Relaxed point defects in Nb4GaC2 (Cmcm)

Each is one defect in a periodic cell, named by the atoms that it adds and removes. Nearby atoms may have rearranged, and its site needn't be the most stable one. Unless it was free, the lattice is the bulk crystal's, which may come from another functional.

Cr in place of one Nb atom (C20CrGa10Nb39), relaxed in PBEsol:
70
Lattice="-8.1857 -5.2437 0 16.3714 0 0 0 0 11.1377" pbc="T T T"
Nb -1.636 -5.238 0.003
Nb 1.636 -5.238 0.003
Nb 8.186 -5.24 0.007
C -1.639 -1.416 0.685
C 1.639 -1.416 0.685
C 4.909 -1.417 0.678
C 8.186 -1.419 0.692
C 11.462 -1.417 0.678
Nb -3.275 -2.75 1.196
Nb 0 -2.742 1.204
Nb 3.275 -2.75 1.196
Nb 6.544 -2.744 1.196
Nb 9.827 -2.744 1.196
Ga -4.915 -4.11 2.791
Ga -1.629 -4.124 2.787
Ga 1.629 -4.124 2.787
Ga 4.915 -4.11 2.791
Ga 8.186 -4.103 2.788
Nb 1.638 -0.853 2.79
Nb 4.911 -0.854 2.791
Nb 8.186 -0.886 2.822
Nb 11.46 -0.854 2.791
Nb 14.733 -0.853 2.79
Nb -3.276 -2.755 4.373
Nb 3.276 -2.755 4.373
Nb 6.553 -2.754 4.398
Nb 9.818 -2.754 4.398
Nb 0 -2.747 4.378
C -1.633 -1.42 4.89
C 1.633 -1.42 4.89
C 4.906 -1.422 4.894
C 11.465 -1.422 4.894
C 8.186 -1.468 4.979
Nb -4.918 -5.243 5.569
Nb 4.918 -5.243 5.569
Nb 8.186 -5.22 5.584
Nb 6.562 -0.011 5.587
Nb 9.809 -0.011 5.587
C -3.269 -3.828 6.259
C 0 -3.828 6.263
C 3.269 -3.828 6.259
C 6.578 -3.784 6.268
C 9.794 -3.784 6.268
Cr 8.186 -2.602 6.66
Nb -1.636 -2.492 6.766
Nb 1.636 -2.492 6.766
Nb 4.896 -2.492 6.775
Nb 11.476 -2.492 6.775
Ga 6.645 -1.196 8.248
Ga 9.727 -1.196 8.248
Nb -3.244 -4.434 8.349
Nb 3.244 -4.434 8.349
Nb -6.578 -4.338 8.338
Nb 6.578 -4.338 8.338
Ga 3.25 -1.105 8.349
Ga 13.122 -1.105 8.349
Nb 0 -4.358 8.373
Ga 0 -1.12 8.354
Nb -1.638 -2.49 9.941
Nb 1.638 -2.49 9.941
Nb 4.916 -2.476 9.916
Nb 8.186 -2.495 9.942
Nb 11.456 -2.476 9.916
C -3.281 -3.815 10.44
C 3.281 -3.815 10.44
C 0 -3.814 10.471
C 6.543 -3.813 10.457
C 9.829 -3.813 10.457
Nb -4.91 -5.236 11.132
Nb 4.91 -5.236 11.132
